Relaxed point defects in MgZr3ScN4C (Imm2)

Each is one defect in a periodic cell, named by the atoms that it adds and removes. Nearby atoms may have rearranged, and its site needn't be the most stable one. Unless it was free, the lattice is the bulk crystal's, which may come from another functional.

Cu in place of one Mg atom (C6CuMg5N24Sc6Zr18), relaxed in r2SCAN:
60
Lattice="3.2312 9.1176 0 4.8468 2.2794 8.0725 4.8468 -2.2794 -8.0725" pbc="T T T"
Cu 8.084 6.584 -7.641
Sc 6.467 4.563 -6.524
N 6.468 2.29 -6.433
N 4.85 -0.001 -4.917
Zr 4.85 2.296 -4.917
N 8.083 4.566 -4.882
Zr 8.082 6.837 -4.912
Zr 3.241 0.006 -3.232
Zr 6.461 0.008 -3.231
C 3.238 2.289 -3.23
C 6.463 2.288 -3.23
Zr 6.466 4.564 -3.2
Zr 9.702 4.565 -3.199
C 6.468 6.843 -3.221
C 9.695 6.842 -3.222
N 1.672 0.014 -1.734
N 4.85 0.008 -1.654
N 8.03 0.01 -1.733
N 8.077 4.573 -1.652
Zr 4.852 2.277 -1.576
Zr 8.098 2.262 -1.555
N 4.854 4.563 -1.648
Zr 8.081 6.851 -1.575
Zr 4.844 6.878 -1.549
Zr 11.322 6.882 -1.549
N 3.227 2.273 0.006
N 6.474 2.271 0.005
N 9.698 2.396 -0.007
Mg 3.235 4.551 0.037
Mg 6.468 4.563 0.034
Mg 9.697 4.581 0.03
N 3.236 6.766 0.009
N 6.461 6.857 0.012
N 9.703 6.857 0.011
Mg 6.463 9.125 0.034
Mg 9.702 9.126 0.033
Sc 1.6 2.271 1.524
Sc 8.101 2.272 1.522
Sc 4.852 2.28 1.552
N 4.855 4.555 1.63
N 8.076 4.578 1.63
Sc 4.853 6.839 1.551
Sc 8.079 6.851 1.552
N 8.082 9.123 1.633
N 4.901 9.12 1.663
N 11.263 9.119 1.663
N 3.236 2.288 3.18
N 6.467 2.287 3.18
Zr 3.234 4.558 3.166
Zr 6.469 4.562 3.164
N 6.47 6.841 3.196
N 9.693 6.84 3.193
Zr 6.466 9.124 3.17
Zr 9.698 9.123 3.17
Zr 4.851 2.289 4.881
C 4.851 4.563 4.851
Zr 8.078 6.845 4.879
C 8.083 9.13 4.86
N 6.469 6.851 6.406
Zr 6.449 4.535 6.521

Cu in place of one Sc atom (C6CuMg6N24Sc5Zr18), relaxed in r2SCAN:
60
Lattice="3.2312 9.1176 0 4.8468 2.2794 8.0725 4.8468 -2.2794 -8.0725" pbc="T T T"
Mg 8.083 6.83 -8.03
Sc 6.435 4.561 -6.521
N 6.454 2.292 -6.439
N 4.852 0.002 -4.87
Zr 4.831 2.319 -4.922
N 8.077 4.565 -4.87
Zr 8.078 6.831 -4.885
Zr 3.226 -0.001 -3.221
Zr 6.461 0 -3.22
C 3.233 2.292 -3.233
C 6.463 2.281 -3.217
Zr 6.467 4.566 -3.187
Zr 9.689 4.569 -3.185
C 6.467 6.849 -3.215
C 9.689 6.848 -3.216
N 1.613 0.009 -1.659
N 8.087 0.011 -1.658
N 4.841 -0.004 -1.628
Zr 4.846 2.29 -1.56
N 4.837 4.557 -1.639
N 8.08 4.564 -1.61
Zr 4.852 6.845 -1.561
Zr 11.303 6.845 -1.559
Zr 8.075 2.261 -1.548
Zr 8.078 6.854 -1.487
N 3.226 2.298 0.011
N 6.46 2.28 0.005
N 9.701 2.265 0.013
Mg 3.227 4.576 0.032
Mg 6.459 4.555 0.039
Mg 9.7 4.55 0.042
N 3.231 6.849 0.014
N 6.395 6.842 -0.031
N 9.761 6.844 -0.03
Mg 6.491 9.109 0.064
Mg 9.659 9.106 0.069
Cu 8.079 6.514 1.203
Sc 4.873 6.846 1.55
Sc 1.618 2.284 1.556
Sc 4.844 2.302 1.551
Sc 8.079 2.28 1.558
N 8.079 4.455 1.64
N 4.854 4.586 1.639
N 4.856 9.114 1.636
N 11.3 9.107 1.639
N 8.077 9.261 1.666
Zr 6.483 4.612 3.143
Zr 6.488 9.09 3.13
Zr 9.667 9.082 3.128
N 3.22 2.293 3.201
N 6.468 2.292 3.215
Zr 3.23 4.58 3.181
N 6.381 6.851 3.303
N 9.775 6.854 3.302
Zr 4.853 2.287 4.843
Zr 8.077 6.847 4.835
C 8.077 9.117 4.837
C 4.844 4.561 4.854
N 6.471 6.84 6.433
Zr 6.465 4.559 6.511

Cu in place of one Zr atom (C6CuMg6N24Sc6Zr17), relaxed in r2SCAN:
60
Lattice="3.2312 9.1176 0 4.8468 2.2794 8.0725 4.8468 -2.2794 -8.0725" pbc="T T T"
Mg 4.852 -2.269 -8.064
Sc 6.473 4.566 -6.548
N 6.464 2.269 -6.421
N 4.846 0.004 -4.877
Zr 4.835 2.343 -4.896
N 8.078 4.564 -4.896
Zr 8.077 6.838 -4.922
Zr 3.221 0.027 -3.193
Zr 6.464 0.002 -3.208
C 3.233 2.267 -3.223
C 6.45 2.295 -3.222
Zr 6.423 4.556 -3.228
C 6.451 6.83 -3.24
C 9.705 6.828 -3.238
N 1.613 0.004 -1.661
N 4.845 0.002 -1.659
N 8.082 0.008 -1.663
N 8.077 4.56 -1.668
Zr 4.837 2.34 -1.566
Zr 8.076 2.298 -1.556
Zr 4.826 6.753 -1.591
Zr 8.08 6.83 -1.556
N 4.96 4.56 -1.547
N 3.232 2.292 0.007
N 6.473 2.269 0.017
N 9.682 2.279 0.012
Mg 3.233 4.551 0.037
Mg 6.467 4.565 0.045
Mg 9.687 4.565 0.043
N 3.232 6.813 -0.036
N 6.469 6.854 -0.02
N 9.686 6.852 -0.021
Mg 6.447 9.118 0.017
Mg 9.702 9.114 0.024
Sc 4.837 6.848 1.523
Sc 1.61 2.28 1.558
Sc 4.857 2.281 1.57
Sc 8.073 2.272 1.568
N 8.076 4.589 1.65
Sc 8.076 6.851 1.566
N 4.838 9.131 1.621
N 8.079 9.105 1.645
N 11.315 9.129 1.626
N 4.847 4.544 1.651
N 6.338 6.843 3.059
N 9.817 6.845 3.06
N 3.229 2.281 3.194
N 6.464 2.283 3.199
Zr 3.231 4.562 3.155
Zr 6.474 4.63 3.177
Zr 6.479 9.07 3.17
Zr 9.678 9.06 3.175
C 4.858 4.574 4.847
Zr 4.885 6.846 4.839
C 8.077 9.143 4.826
Zr 4.855 2.268 4.882
Cu 8.084 6.662 5.231
Zr 6.476 4.637 6.504
N 6.352 6.838 6.524
Zr 6.478 9.041 6.477

Cu in place of one C atom (C5CuMg6N24Sc6Zr18), relaxed in r2SCAN:
60
Lattice="3.2312 9.1176 0 4.8468 2.2794 8.0725 4.8468 -2.2794 -8.0725" pbc="T T T"
Mg 8.075 6.832 -8.04
Sc 6.478 4.525 -6.485
N 6.461 2.276 -6.447
N 4.852 -0.002 -4.877
Zr 4.849 2.269 -4.904
N 8.074 4.561 -4.87
Zr 8.079 6.843 -4.875
Zr 3.217 -0.005 -3.221
Zr 6.476 -0.01 -3.214
C 3.231 2.254 -3.224
C 6.462 2.279 -3.221
Zr 6.448 4.569 -3.216
C 6.452 6.83 -3.23
C 9.704 6.847 -3.229
N 1.619 0.003 -1.616
N 4.852 -0.001 -1.637
N 8.074 0.015 -1.628
Zr 4.854 2.258 -1.555
Zr 8.071 2.31 -1.556
N 4.85 4.544 -1.627
N 8.072 4.561 -1.634
Zr 8.078 6.834 -1.594
Zr 4.946 6.843 -1.449
Zr 11.21 6.823 -1.446
Mg 3.247 0.023 0.011
Mg 6.452 0.021 0.008
N 3.234 2.278 0.015
N 6.462 2.286 0.013
N 9.691 2.29 0.014
Mg 6.467 4.539 0.041
Mg 9.683 4.543 0.045
Mg 3.236 4.561 0.028
N 3.23 6.831 0.031
N 6.467 6.834 0.033
N 9.689 6.835 0.033
Sc 8.083 2.308 1.546
Sc 1.611 2.311 1.554
Sc 4.848 2.294 1.559
N 4.837 4.556 1.627
N 8.087 4.558 1.619
Sc 4.832 6.805 1.582
Sc 8.075 6.827 1.565
N 4.831 9.118 1.604
N 8.078 9.118 1.61
N 11.324 9.121 1.602
Zr 6.372 9.108 3.044
Zr 9.784 9.133 3.043
N 3.215 2.303 3.171
N 6.475 2.284 3.156
Zr 3.229 4.56 3.171
Zr 6.463 4.556 3.165
N 6.452 6.834 3.164
N 9.707 6.814 3.178
C 4.847 4.584 4.849
Cu 8.078 9.119 4.831
Zr 4.841 2.42 4.883
Zr 8.083 6.698 4.87
Zr 4.86 6.843 4.851
Zr 6.462 4.563 6.531
N 6.461 6.835 6.458

Cu in place of one N atom (C6CuMg6N23Sc6Zr18), relaxed in r2SCAN:
60
Lattice="3.2312 9.1176 0 4.8468 2.2794 8.0725 4.8468 -2.2794 -8.0725" pbc="T T T"
Mg 8.078 6.838 -8.031
Sc 6.459 4.549 -6.513
N 6.461 2.28 -6.432
N 4.848 -0.004 -4.87
Zr 4.863 2.267 -4.86
Zr 8.06 2.3 -4.865
N 8.075 4.567 -4.868
Zr 8.078 6.837 -4.883
Zr 3.224 0.008 -3.217
Zr 6.469 0.007 -3.218
C 3.238 2.275 -3.202
C 6.461 2.278 -3.2
Zr 6.462 4.551 -3.193
Zr 9.688 4.56 -3.205
C 6.459 6.839 -3.213
C 9.696 6.843 -3.214
N 1.576 -0.003 -1.654
N 8.119 -0.005 -1.652
N 4.847 0.002 -1.579
Zr 8.095 2.319 -1.572
N 4.848 4.558 -1.617
N 8.077 4.563 -1.61
Zr 4.827 6.798 -1.57
Zr 8.08 6.867 -1.556
Zr 4.842 2.245 -1.54
Mg 2.904 -0.007 -0.106
Mg 6.791 -0.003 -0.107
N 3.223 2.284 0.032
N 6.467 2.281 0.034
N 9.696 2.284 0.02
Mg 9.712 4.542 0.04
Mg 3.212 4.578 0.038
Mg 6.463 4.56 0.016
N 3.23 6.832 0.02
N 6.456 6.836 0.036
N 9.7 6.837 0.037
Cu 8.08 9.123 1.176
Sc 1.617 2.288 1.563
Sc 8.076 2.279 1.563
Sc 4.846 2.491 1.572
N 8.081 4.536 1.635
N 4.844 4.583 1.635
Sc 8.079 6.63 1.558
Sc 4.85 6.837 1.559
N 4.83 9.119 1.621
N 11.325 9.116 1.621
N 3.221 2.292 3.198
N 6.471 2.284 3.199
Zr 6.464 4.565 3.231
N 6.459 6.835 3.201
N 9.7 6.824 3.206
Zr 6.388 9.112 3.257
Zr 9.77 9.113 3.26
C 8.079 9.11 4.841
Zr 4.847 2.277 4.854
C 4.842 4.565 4.859
Zr 8.083 6.831 4.851
Zr 6.45 4.591 6.503
N 6.462 6.839 6.452
Zr 6.479 9.087 6.499
